Relaxed structures from a DFT study of the etch step (*N)2(*NH)SiF + HF(g) → (*N)2SiF2···*NH2 (HF adding across the Si-N back bond (to *NH); biaxially strained by -2%) on β-Si3N4(0001) with 6.0 NH2 and 6.0 NH per nm²

They can include metastable forms, forms that only their symmetry keeps from distorting, and reference structures, such as a clean host or a free molecule. Many lattices were held, and may come from another functional. Learned potentials proposed many of the starting structures, and made any amorphous part.

A slab (2 F, 44 H, 68 N and 45 Si atoms), relaxed in r2SCAN+rVV10 with the first 60 atoms held:
159
Lattice="12.895 0 0 -6.4475 11.1674 0 0 0 25" pbc="T T F"
H 10.689 0.957 6
H 6.722 1.333 6
H 1.932 1.432 6
H 4.241 4.679 6
H 0.274 5.056 6
H 8.379 5.155 6
H -2.206 8.402 6
H 6.722 8.778 6
H 1.932 8.877 6
H 4.455 1.829 6.36
H -0.644 2.672 6.36
H 9.083 2.945 6.359
H -1.992 5.551 6.36
H 5.803 6.394 6.36
H 2.636 6.667 6.359
H 4.455 9.273 6.36
H -0.644 10.117 6.36
H -3.812 10.39 6.359
N 8.597 0 7.197
Si 10.277 0.208 7.197
Si 7.576 1.351 7.197
Si 1.489 2.163 7.197
N -0.199 2.344 7.197
N 4.517 2.378 7.197
N 8.577 2.723 7.197
N 2.149 3.722 7.197
Si 3.829 3.931 7.197
Si 1.129 5.074 7.197
Si 7.937 5.886 7.197
N -1.931 6.1 7.197
N 6.248 6.067 7.197
N 2.13 6.446 7.197
N -4.298 7.445 7.197
Si -2.618 7.653 7.197
Si 7.576 8.796 7.197
Si 1.489 9.608 7.197
N -0.199 9.789 7.197
N 4.517 9.822 7.197
N -4.318 10.168 7.197
N 4.298 0 8.649
N 10.765 1 8.649
N 1.931 1.345 8.649
N 6.647 1.378 8.649
Si 4.958 1.559 8.649
Si -1.129 2.372 8.649
Si 9.066 3.514 8.649
N -2.149 3.723 8.649
N 4.318 4.722 8.649
N 0.199 5.101 8.649
N 8.378 5.067 8.649
Si -1.489 5.282 8.649
Si 5.319 6.094 8.649
Si 2.618 7.237 8.649
N 4.298 7.445 8.649
N -2.13 8.444 8.649
N 1.931 8.79 8.649
N 6.647 8.823 8.649
Si 4.958 9.004 8.649
Si -1.129 9.816 8.649
Si -3.829 10.959 8.649
Si 10.298 0.199 10.112
Si 7.579 1.342 10.106
N -0.216 2.347 10.09
N 4.545 2.373 10.104
N 8.587 2.732 10.102
N 2.15 3.708 10.131
Si 3.837 3.935 10.113
Si 1.127 5.069 10.111
Si 7.927 5.882 10.111
N -1.899 6.098 10.104
N 6.225 6.061 10.104
N 2.125 6.463 10.103
N -4.295 7.447 10.127
Si -2.603 7.663 10.121
Si 7.573 8.812 10.116
Si 1.475 9.589 10.118
N -0.227 9.788 10.11
N 4.541 9.805 10.108
N -4.312 10.199 10.122
N 2.163 11.153 10.128
Si 1.49 2.133 10.158
Si -1.161 2.382 11.501
N 10.782 0.971 11.591
N 6.691 1.337 11.567
Si 5.001 1.593 11.571
Si 9.04 3.526 11.56
N -2.162 3.743 11.636
N 4.269 4.737 11.566
N 0.231 5.058 11.589
N 8.352 5.082 11.577
Si -1.464 5.306 11.569
Si 5.312 6.082 11.57
Si 2.596 7.23 11.579
N -2.145 8.435 11.59
N 1.896 8.789 11.586
N 6.663 8.797 11.575
Si 4.974 9.006 11.575
Si -1.144 9.821 11.584
Si -3.858 10.985 11.608
N 4.293 0.033 11.683
N 1.859 1.36 11.657
N 4.289 7.448 11.673
N -0.21 2.411 12.965
N 4.724 2.535 12.96
N 8.569 2.686 12.962
N 6.262 6.04 12.984
N -1.933 6.138 12.97
N 2.111 6.402 12.989
N -0.183 9.795 12.993
N 4.518 9.838 12.992
N -4.392 10.13 12.988
Si 10.265 0.208 13.067
Si 7.548 1.338 13.065
Si 3.859 3.982 13.068
Si 1.136 5.023 13.071
Si 7.946 5.861 13.062
Si -2.621 7.688 13.089
Si 7.526 8.762 13.073
Si 1.497 9.575 13.069
N 8.588 7.432 13.218
N 2.141 11.156 13.211
Si 1.595 2.045 13.313
N 2.174 3.668 13.272
H -0.402 3.289 13.484
H -0.74 1.769 13.597
H 4.47 1.893 13.701
H -2.242 5.491 13.689
H 2.868 6.396 13.674
H 5.904 6.707 13.669
H 4.101 9.186 13.658
H -0.543 10.457 13.679
H 9.002 3.083 13.786
H -3.962 10.489 13.828
F 2.867 1.186 13.986
N 10.876 0.964 14.494
N 6.634 1.271 14.532
N 0.107 4.901 14.457
N 4.214 4.886 14.503
N 8.475 5.037 14.507
N 6.559 8.639 14.502
N 2.075 8.777 14.487
N -2.129 8.342 14.601
H 5.175 5.078 14.741
H -0.491 5.672 14.713
H 1.737 7.853 14.708
H -1.171 8.662 14.651
H 5.917 9.381 14.729
F 0.922 1.764 14.85
H 6.079 2.061 14.825
H 7.856 4.322 14.87
H 11.621 0.558 15.042
H 10.378 1.672 15.01
H -2.732 9.016 15.052
H 8.702 5.694 15.245
H 7.136 0.858 15.307
H 0.535 4.456 15.259
H 3.679 4.578 15.305
H 7.087 8.343 15.313
H 2.118 9.368 15.307

A slab (2 F, 44 H, 68 N and 45 Si atoms), relaxed in r2SCAN+rVV10 with the first 60 atoms held:
159
Lattice="12.895 0 0 -6.4475 11.1674 0 0 0 25" pbc="T T F"
H 10.689 0.957 6
H 6.722 1.333 6
H 1.932 1.432 6
H 4.241 4.679 6
H 0.274 5.056 6
H 8.379 5.155 6
H -2.206 8.402 6
H 6.722 8.778 6
H 1.932 8.877 6
H 4.455 1.829 6.36
H -0.644 2.672 6.36
H 9.083 2.945 6.359
H -1.992 5.551 6.36
H 5.803 6.394 6.36
H 2.636 6.667 6.359
H 4.455 9.273 6.36
H -0.644 10.117 6.36
H -3.812 10.39 6.359
N 8.597 0 7.197
Si 10.277 0.208 7.197
Si 7.576 1.351 7.197
Si 1.489 2.163 7.197
N -0.199 2.344 7.197
N 4.517 2.378 7.197
N 8.577 2.723 7.197
N 2.149 3.722 7.197
Si 3.829 3.931 7.197
Si 1.129 5.074 7.197
Si 7.937 5.886 7.197
N -1.931 6.1 7.197
N 6.248 6.067 7.197
N 2.13 6.446 7.197
N -4.298 7.445 7.197
Si -2.618 7.653 7.197
Si 7.576 8.796 7.197
Si 1.489 9.608 7.197
N -0.199 9.789 7.197
N 4.517 9.822 7.197
N -4.318 10.168 7.197
N 4.298 0 8.649
N 10.765 1 8.649
N 1.931 1.345 8.649
N 6.647 1.378 8.649
Si 4.958 1.559 8.649
Si -1.129 2.372 8.649
Si 9.066 3.514 8.649
N -2.149 3.723 8.649
N 4.318 4.722 8.649
N 0.199 5.101 8.649
N 8.378 5.067 8.649
Si -1.489 5.282 8.649
Si 5.319 6.094 8.649
Si 2.618 7.237 8.649
N 4.298 7.445 8.649
N -2.13 8.444 8.649
N 1.931 8.79 8.649
N 6.647 8.823 8.649
Si 4.958 9.004 8.649
Si -1.129 9.816 8.649
Si -3.829 10.959 8.649
N 8.597 0.001 10.138
Si 10.291 0.207 10.117
Si 7.571 1.365 10.117
Si 1.482 2.159 10.098
N -0.221 2.338 10.109
N 4.53 2.362 10.106
N 8.586 2.746 10.107
N 2.148 3.728 10.132
Si 3.843 3.933 10.117
Si 1.12 5.091 10.117
Si 7.93 5.873 10.117
N -1.915 6.083 10.106
N 6.226 6.059 10.106
N 2.136 6.47 10.107
N -4.298 7.443 10.135
Si -2.605 7.652 10.117
Si 7.568 8.804 10.117
Si 1.482 9.597 10.117
N -0.221 9.785 10.105
N 4.533 9.807 10.105
N -4.313 10.187 10.105
N 10.765 0.973 11.588
N 1.929 1.362 11.557
N 6.667 1.389 11.585
Si 4.969 1.566 11.573
Si -1.128 2.352 11.582
Si 9.053 3.522 11.581
N 4.318 4.697 11.586
N 0.22 5.115 11.587
N 8.36 5.082 11.586
Si -1.479 5.297 11.583
Si 5.324 6.079 11.58
Si 2.604 7.245 11.58
N -2.135 8.423 11.584
N 1.909 8.805 11.586
N 6.668 8.831 11.584
Si 4.971 9.014 11.578
Si -1.126 9.799 11.578
Si -3.843 10.955 11.577
N -2.144 3.722 11.68
N 4.299 7.445 11.667
N -2.15 11.166 11.67
Si 1.515 2.183 12.986
N -0.161 2.327 12.997
N 4.489 2.405 12.976
N 8.563 2.698 12.987
N -1.945 6.135 12.988
N 6.277 6.065 12.99
N 2.114 6.429 12.99
N -0.169 9.789 12.984
N 4.498 9.847 12.983
N -4.365 10.17 12.988
Si 10.282 0.238 13.078
Si 7.545 1.343 13.073
Si 3.843 3.972 13.08
Si 1.091 5.081 13.079
Si 7.962 5.871 13.074
Si -2.615 7.696 13.079
Si 7.537 8.799 13.08
Si 1.513 9.585 13.077
N 8.593 0.001 13.25
N 2.149 3.733 13.216
N -4.303 7.456 13.243
H 4.308 1.765 13.74
H 9.322 2.675 13.669
H -0.501 3.02 13.667
H -2.337 5.491 13.675
H 2.867 6.41 13.678
H 5.917 6.735 13.67
H 4.123 9.199 13.674
H -3.687 10.249 13.742
H -0.554 10.423 13.682
F 1.996 1.387 14.335
N 10.701 1.133 14.495
N 6.563 1.288 14.502
N 4.239 4.834 14.514
N 0.13 4.953 14.503
N 8.531 5.062 14.494
N -2.187 8.578 14.502
N 6.552 8.701 14.499
N 2.069 8.78 14.501
H 11.676 1.296 14.698
H 8.199 4.128 14.682
H 5.204 5.04 14.72
H -0.52 5.689 14.733
H 1.735 7.85 14.703
H -1.208 8.708 14.712
H 5.95 9.486 14.702
H 6.042 2.118 14.75
H 10.196 0.844 15.323
H 7.07 0.939 15.306
H 3.725 4.523 15.331
H 0.639 4.618 15.313
H 8.506 5.639 15.325
H -2.703 8.287 15.323
H 7.082 8.435 15.32
H 2.077 9.363 15.328
H 2.145 2.457 15.62
F 2.203 3.077 16.325

A slab (2 F, 44 H, 68 N and 45 Si atoms), relaxed in r2SCAN+rVV10 with the first 60 atoms held:
159
Lattice="12.895 0 0 -6.4475 11.1674 0 0 0 25" pbc="T T F"
H 10.689 0.957 6
H 6.722 1.333 6
H 1.932 1.432 6
H 4.241 4.679 6
H 0.274 5.056 6
H 8.379 5.155 6
H -2.206 8.402 6
H 6.722 8.778 6
H 1.932 8.877 6
H 4.455 1.829 6.36
H -0.644 2.672 6.36
H 9.083 2.945 6.359
H -1.992 5.551 6.36
H 5.803 6.394 6.36
H 2.636 6.667 6.359
H 4.455 9.273 6.36
H -0.644 10.117 6.36
H -3.812 10.39 6.359
N 8.597 0 7.197
Si 10.277 0.208 7.197
Si 7.576 1.351 7.197
Si 1.489 2.163 7.197
N -0.199 2.344 7.197
N 4.517 2.378 7.197
N 8.577 2.723 7.197
N 2.149 3.722 7.197
Si 3.829 3.931 7.197
Si 1.129 5.074 7.197
Si 7.937 5.886 7.197
N -1.931 6.1 7.197
N 6.248 6.067 7.197
N 2.13 6.446 7.197
N -4.298 7.445 7.197
Si -2.618 7.653 7.197
Si 7.576 8.796 7.197
Si 1.489 9.608 7.197
N -0.199 9.789 7.197
N 4.517 9.822 7.197
N -4.318 10.168 7.197
N 4.298 0 8.649
N 10.765 1 8.649
N 1.931 1.345 8.649
N 6.647 1.378 8.649
Si 4.958 1.559 8.649
Si -1.129 2.372 8.649
Si 9.066 3.514 8.649
N -2.149 3.723 8.649
N 4.318 4.722 8.649
N 0.199 5.101 8.649
N 8.378 5.067 8.649
Si -1.489 5.282 8.649
Si 5.319 6.094 8.649
Si 2.618 7.237 8.649
N 4.298 7.445 8.649
N -2.13 8.444 8.649
N 1.931 8.79 8.649
N 6.647 8.823 8.649
Si 4.958 9.004 8.649
Si -1.129 9.816 8.649
Si -3.829 10.959 8.649
N 8.597 0.002 10.138
Si 10.291 0.208 10.118
Si 7.571 1.365 10.116
Si 1.483 2.16 10.097
N -0.221 2.337 10.108
N 4.531 2.363 10.106
N 8.587 2.746 10.107
N 2.148 3.728 10.134
Si 3.843 3.933 10.117
Si 1.12 5.092 10.118
Si 7.929 5.873 10.117
N -1.914 6.083 10.106
N 6.225 6.058 10.107
N 2.136 6.47 10.107
N 8.596 7.443 10.135
Si -2.605 7.652 10.117
Si 7.568 8.804 10.117
Si 1.483 9.598 10.117
N -0.221 9.786 10.105
N 4.532 9.807 10.105
N -4.314 10.187 10.104
N 10.764 0.973 11.589
N 1.933 1.364 11.555
N 6.667 1.39 11.585
Si 4.969 1.566 11.573
Si -1.127 2.351 11.583
Si 9.054 3.521 11.581
N 4.314 4.697 11.588
N 0.222 5.113 11.588
N 8.36 5.081 11.586
Si -1.477 5.296 11.583
Si 5.322 6.08 11.581
Si 2.602 7.245 11.58
N -2.136 8.425 11.582
N 1.91 8.806 11.585
N 6.666 8.828 11.582
Si 4.969 9.015 11.579
Si -1.125 9.8 11.578
Si -3.842 10.954 11.575
N -2.143 3.721 11.681
N 4.297 7.445 11.671
N -2.149 11.166 11.671
Si 1.519 2.182 12.984
N -0.157 2.319 12.996
N 4.485 2.405 12.977
N 8.562 2.699 12.987
N -1.95 6.138 12.983
N 6.277 6.064 12.99
N 2.108 6.428 12.989
N -0.167 9.789 12.984
N 4.504 9.851 12.985
N -4.363 10.165 12.983
Si 10.288 0.242 13.084
Si 7.547 1.342 13.071
Si 3.838 3.971 13.082
Si 1.086 5.08 13.088
Si 7.963 5.87 13.074
Si -2.617 7.698 13.076
Si 7.535 8.798 13.078
Si 1.515 9.586 13.077
N 8.596 0.001 13.249
N 2.146 3.732 13.236
N -4.305 7.455 13.243
H 4.297 1.764 13.738
H 9.324 2.671 13.665
H -0.512 2.995 13.675
H -2.338 5.493 13.671
H 2.853 6.429 13.684
H 5.92 6.74 13.666
H 4.135 9.203 13.68
H -3.687 10.245 13.737
H -0.554 10.421 13.682
F 2.003 1.354 14.314
N 10.689 1.137 14.503
N 6.562 1.287 14.5
N 4.251 4.84 14.508
N 0.124 4.976 14.5
N 8.531 5.062 14.493
N -2.19 8.579 14.501
N 6.553 8.7 14.499
N 2.068 8.779 14.501
H 6.041 2.118 14.743
H 8.208 4.124 14.681
H 5.217 5.048 14.709
H -0.554 5.679 14.743
H 1.716 7.856 14.711
H -1.21 8.706 14.711
H 5.958 9.487 14.713
H 11.646 1.329 14.759
H 7.069 0.941 15.306
H 10.139 0.89 15.315
H 0.474 4.454 15.291
H 3.728 4.578 15.334
H 8.51 5.638 15.325
H -2.706 8.288 15.321
H 7.082 8.418 15.316
H 2.089 9.366 15.325
H 1.149 1.868 15.612
F 0.55 2.273 16.215

A slab (2 F, 44 H, 68 N and 45 Si atoms), relaxed in r2SCAN+rVV10 with the first 60 atoms held:
159
Lattice="12.895 0 0 -6.4475 11.1674 0 0 0 25" pbc="T T F"
H 10.689 0.957 6
H 6.722 1.333 6
H 1.932 1.432 6
H 4.241 4.679 6
H 0.274 5.056 6
H 8.379 5.155 6
H -2.206 8.402 6
H 6.722 8.778 6
H 1.932 8.877 6
H 4.455 1.829 6.36
H -0.644 2.672 6.36
H 9.083 2.945 6.359
H -1.992 5.551 6.36
H 5.803 6.394 6.36
H 2.636 6.667 6.359
H 4.455 9.273 6.36
H -0.644 10.117 6.36
H -3.812 10.39 6.359
N 8.597 0 7.197
Si 10.277 0.208 7.197
Si 7.576 1.351 7.197
Si 1.489 2.163 7.197
N -0.199 2.344 7.197
N 4.517 2.378 7.197
N 8.577 2.723 7.197
N 2.149 3.722 7.197
Si 3.829 3.931 7.197
Si 1.129 5.074 7.197
Si 7.937 5.886 7.197
N -1.931 6.1 7.197
N 6.248 6.067 7.197
N 2.13 6.446 7.197
N -4.298 7.445 7.197
Si -2.618 7.653 7.197
Si 7.576 8.796 7.197
Si 1.489 9.608 7.197
N -0.199 9.789 7.197
N 4.517 9.822 7.197
N -4.318 10.168 7.197
N 4.298 0 8.649
N 10.765 1 8.649
N 1.931 1.345 8.649
N 6.647 1.378 8.649
Si 4.958 1.559 8.649
Si -1.129 2.372 8.649
Si 9.066 3.514 8.649
N -2.149 3.723 8.649
N 4.318 4.722 8.649
N 0.199 5.101 8.649
N 8.378 5.067 8.649
Si -1.489 5.282 8.649
Si 5.319 6.094 8.649
Si 2.618 7.237 8.649
N 4.298 7.445 8.649
N -2.13 8.444 8.649
N 1.931 8.79 8.649
N 6.647 8.823 8.649
Si 4.958 9.004 8.649
Si -1.129 9.816 8.649
Si -3.829 10.959 8.649
N 8.596 0.001 10.135
Si 10.29 0.208 10.117
Si 7.57 1.364 10.116
Si 1.483 2.159 10.098
N -0.221 2.337 10.11
N 4.529 2.363 10.106
N 8.587 2.745 10.107
N 2.148 3.728 10.133
Si 3.843 3.934 10.116
Si 1.121 5.091 10.117
Si 7.93 5.873 10.117
N -1.914 6.082 10.107
N 6.226 6.059 10.106
N 2.136 6.47 10.107
N -4.298 7.443 10.133
Si -2.605 7.651 10.116
Si 7.568 8.804 10.117
Si 1.482 9.598 10.116
N -0.222 9.786 10.106
N 4.533 9.808 10.105
N -4.314 10.189 10.106
N 10.759 0.976 11.586
N 1.933 1.366 11.557
N 6.664 1.39 11.582
Si 4.967 1.566 11.573
Si -1.125 2.347 11.586
Si 9.055 3.518 11.581
N 4.315 4.7 11.586
N 0.221 5.111 11.586
N 8.363 5.08 11.584
Si -1.479 5.294 11.583
Si 5.324 6.083 11.58
Si 2.605 7.247 11.58
N -2.136 8.424 11.582
N 1.91 8.806 11.584
N 6.668 8.828 11.582
Si 4.971 9.019 11.581
Si -1.126 9.799 11.579
Si -3.845 10.955 11.579
N -2.141 3.719 11.685
N 4.299 7.448 11.672
N -2.151 11.165 11.675
Si 1.522 2.185 12.989
N -0.155 2.305 13.002
N 4.489 2.408 12.977
N 8.559 2.699 12.988
N -1.942 6.135 12.987
N 6.277 6.062 12.99
N 2.11 6.43 12.989
N -0.169 9.782 12.985
N 4.514 9.861 12.986
N -4.365 10.165 12.99
Si 10.282 0.243 13.081
Si 7.543 1.342 13.068
Si 3.842 3.973 13.078
Si 1.089 5.081 13.078
Si 7.964 5.867 13.071
Si -2.615 7.694 13.075
Si 7.534 8.793 13.079
Si 1.515 9.584 13.076
N 8.59 0.001 13.237
N 2.149 3.736 13.232
N -4.302 7.451 13.235
H 4.29 1.768 13.736
H 9.321 2.671 13.667
H -0.525 2.956 13.696
H -2.335 5.491 13.673
H 2.857 6.425 13.682
H 5.923 6.742 13.665
H 4.18 9.214 13.698
H -3.661 10.21 13.723
H -0.552 10.419 13.681
F 2.032 1.36 14.307
N 10.67 1.145 14.503
N 6.561 1.281 14.498
N 4.253 4.843 14.507
N 0.117 4.966 14.497
N 8.533 5.063 14.493
N -2.196 8.581 14.498
N 6.554 8.685 14.5
N 2.071 8.784 14.501
H 6.037 2.11 14.743
H 8.21 4.126 14.684
H 5.221 5.051 14.699
H -0.528 5.707 14.724
H 1.726 7.862 14.718
H -1.22 8.72 14.714
H 11.634 1.189 14.802
H 6.026 9.508 14.756
H 1.022 0.583 15.326
H 7.071 0.937 15.303
H 10.092 0.868 15.287
H 3.752 4.547 15.335
H 0.601 4.615 15.313
H 8.513 5.642 15.322
H -2.723 8.306 15.318
H 7.101 8.383 15.298
H 2.11 9.374 15.321
F 0.399 0.306 15.976

A slab (2 F, 44 H, 68 N and 45 Si atoms), relaxed in r2SCAN+rVV10 with the first 60 atoms held:
159
Lattice="12.895 0 0 -6.4475 11.1674 0 0 0 25" pbc="T T F"
H 10.689 0.957 6
H 6.722 1.333 6
H 1.932 1.432 6
H 4.241 4.679 6
H 0.274 5.056 6
H 8.379 5.155 6
H -2.206 8.402 6
H 6.722 8.778 6
H 1.932 8.877 6
H 4.456 1.828 6.36
H -0.644 2.672 6.36
H 9.083 2.945 6.359
H -1.992 5.551 6.36
H 5.803 6.394 6.36
H 2.636 6.667 6.359
H 4.456 9.273 6.36
H -0.644 10.117 6.36
H -3.812 10.39 6.359
N 8.597 0 7.197
Si 10.277 0.208 7.197
Si 7.576 1.351 7.197
Si 1.489 2.163 7.197
N -0.199 2.344 7.197
N 4.517 2.378 7.197
N 8.577 2.723 7.197
N 2.149 3.722 7.197
Si 3.829 3.931 7.197
Si 1.129 5.074 7.197
Si 7.937 5.886 7.197
N -1.93 6.1 7.197
N 6.248 6.067 7.197
N 2.13 6.446 7.197
N -4.298 7.445 7.197
Si -2.618 7.653 7.197
Si 7.576 8.796 7.197
Si 1.489 9.608 7.197
N -0.199 9.789 7.197
N 4.517 9.822 7.197
N -4.318 10.168 7.197
N 4.298 0 8.649
N 10.765 1 8.649
N 1.93 1.345 8.649
N 6.647 1.378 8.649
Si 4.958 1.559 8.649
Si -1.129 2.372 8.649
Si 9.066 3.514 8.649
N -2.149 3.722 8.649
N 4.318 4.722 8.649
N 0.199 5.101 8.649
N 8.378 5.067 8.649
Si -1.489 5.282 8.649
Si 5.319 6.094 8.649
Si 2.618 7.237 8.649
N 4.298 7.445 8.649
N -2.13 8.444 8.649
N 1.93 8.79 8.649
N 6.647 8.823 8.649
Si 4.958 9.004 8.649
Si -1.129 9.816 8.649
Si -3.829 10.959 8.649
Si 10.298 0.199 10.113
Si 7.579 1.343 10.107
N -0.218 2.348 10.091
N 4.544 2.372 10.104
N 8.587 2.732 10.101
N 2.149 3.708 10.132
Si 3.837 3.933 10.113
Si 1.126 5.069 10.112
Si 7.927 5.881 10.111
N -1.9 6.096 10.106
N 6.225 6.061 10.104
N 2.124 6.463 10.103
N -4.295 7.447 10.133
Si -2.603 7.661 10.12
Si 7.575 8.814 10.117
Si 1.476 9.588 10.119
N -0.226 9.788 10.11
N 4.542 9.805 10.107
N -4.312 10.2 10.119
N 2.163 11.153 10.131
Si 1.489 2.132 10.159
Si -1.161 2.379 11.504
N 10.783 0.967 11.595
N 6.691 1.34 11.569
Si 4.999 1.59 11.572
Si 9.039 3.525 11.559
N 10.732 3.741 11.642
N 4.272 4.733 11.567
N 0.229 5.061 11.59
N 8.351 5.082 11.578
Si -1.466 5.305 11.573
Si 5.311 6.08 11.569
Si 2.596 7.229 11.578
N -2.14 8.433 11.588
N 1.897 8.789 11.587
N 6.665 8.8 11.579
Si 4.975 9.001 11.572
Si -1.142 9.823 11.583
Si -3.862 10.985 11.611
N 4.291 0.031 11.682
N 1.855 1.358 11.657
N 4.288 7.445 11.667
N -0.21 2.406 12.969
N 4.719 2.527 12.963
N 8.568 2.682 12.96
N 6.263 6.049 12.981
N -1.944 6.135 12.977
N 2.114 6.399 12.988
N -0.183 9.785 12.992
N 4.514 9.829 12.987
N -4.387 10.129 12.988
Si 10.266 0.198 13.069
Si 7.545 1.333 13.068
Si 3.859 3.977 13.067
Si 1.139 5.019 13.068
Si 7.945 5.857 13.064
Si -2.618 7.697 13.079
Si 7.53 8.763 13.076
Si 1.495 9.571 13.072
N 8.593 7.426 13.248
N 2.141 11.153 13.22
Si 1.597 2.038 13.321
N 2.174 3.665 13.269
H -0.393 3.29 13.484
H -0.744 1.776 13.605
H 4.447 1.882 13.697
H -2.311 5.484 13.667
H 2.876 6.386 13.668
H 5.905 6.715 13.666
H 4.101 9.176 13.655
H -0.567 10.414 13.694
H 9.106 2.982 13.761
H -3.779 10.298 13.78
F 2.859 1.179 13.986
N 0.107 4.895 14.449
N 10.874 0.946 14.503
N 6.636 1.274 14.534
N 4.22 4.885 14.5
N 8.47 5.017 14.501
N -2.187 8.546 14.514
N 6.545 8.636 14.497
N 2.074 8.774 14.49
H 5.184 5.069 14.731
H -0.52 5.65 14.681
H 1.751 7.844 14.707
H -1.217 8.698 14.74
H 5.91 9.391 14.704
H 6.06 2.048 14.824
H 7.913 4.218 14.776
F 0.923 1.791 14.864
H 11.648 0.554 15.021
H 10.334 1.576 15.074
H 7.117 0.843 15.312
H 0.523 4.457 15.26
H 3.693 4.572 15.305
H 8.549 5.655 15.285
H -2.741 8.327 15.33
H 7.081 8.383 15.318
H 2.129 9.362 15.311
